Relaxed structures: In0.5625Ga0.4375As0.25P0.75/In0.4375Al0.1875Ga0.375As on GaAs(001)

Each layer is strained to the substrate's lattice, and an alloy is one quasirandom cell.

A superlattice of the two layers (Al5As30Ga18In25P18), relaxed in r2SCAN:
96
Lattice="7.9917 0 0 0 7.9917 0 0 0 35.5621" pbc="T T T"
Ga 3.965 0.03 0.714
In 0.025 0.053 0.787
In 3.981 3.966 0.817
In 0.019 3.963 0.886
As 5.868 7.944 2.227
As 2.119 0.04 2.317
P 5.964 4.06 2.347
P 2.034 3.971 2.404
Ga 2.047 5.963 3.678
Ga 5.93 5.983 3.686
Ga 2.056 2.043 3.756
In 5.927 2.013 3.802
P 0.001 5.994 4.889
P 0.12 2.012 5.068
P 3.975 5.982 5.105
P 3.862 2.019 5.273
Ga 3.95 4.049 6.538
In 0.032 4.063 6.525
In 0.084 7.937 6.472
Ga 3.908 7.95 6.485
P 5.881 4.021 7.884
As 5.9 7.986 7.858
P 2.104 4.122 8.005
P 2.096 7.874 7.988
In 2.031 1.995 9.393
In 5.957 2.036 9.429
Ga 2.06 6.004 9.428
In 5.931 5.976 9.471
P 0.119 5.972 10.757
P 0.008 2.035 10.883
P 3.871 6.066 10.953
As 3.982 1.909 11.096
In 0.037 7.955 12.303
In 0.057 4.049 12.397
In 3.949 4.078 12.505
Ga 3.941 7.887 12.454
As 5.943 7.841 13.839
P 6.028 4.126 13.902
P 1.97 4.01 14.044
As 2.028 7.967 13.975
Ga 1.991 2.036 15.336
In 5.999 2.019 15.27
Ga 1.976 5.946 15.389
Ga 6.017 5.942 15.372
P 3.907 2.002 16.669
P 0.084 2.065 16.725
P 0 5.906 16.743
P 3.999 5.975 16.657
Ga 0.022 3.965 18.124
In 0.024 0.007 18.192
In 3.975 -0.001 18.179
In 3.978 3.985 18.204
As 1.873 3.91 19.706
As 6.12 3.896 19.653
As 2.004 0.076 19.844
As 5.991 0.083 19.788
Al 6.029 2.032 21.215
In 6.039 5.944 21.243
Al 1.96 2.035 21.261
In 1.953 5.947 21.299
As 4.017 2.114 22.604
As 7.967 2 22.723
As 4.014 5.891 22.831
As 7.973 5.998 22.951
In 4.026 0.067 24.232
Ga 7.966 0.059 24.246
Ga 4.028 3.939 24.229
Ga 7.975 3.942 24.235
As 2.004 3.882 25.591
As 1.894 0.107 25.706
As 6.005 3.97 25.689
As 6.102 0.007 25.804
Al 1.962 2.035 27.15
Ga 6.037 2.027 27.163
Ga 6.045 5.946 27.166
In 1.965 5.953 27.154
As 3.994 2 28.467
As 0.006 2.117 28.613
As 4.099 5.997 28.606
As 7.905 5.876 28.752
In 7.971 0.049 30.176
In 4.022 0.057 30.17
In 4.015 3.945 30.164
Ga 7.963 3.94 30.233
As 1.927 3.886 31.697
As 2.002 0.108 31.773
As 5.994 0.114 31.827
As 6.055 3.875 31.754
In 1.99 5.975 33.227
Al 1.998 2.013 33.267
Al 5.989 2.009 33.314
In 5.991 5.975 33.278
As 3.982 1.945 34.729
As 0.009 2.039 34.684
As 0.018 5.97 34.857
As 3.967 6.055 34.876
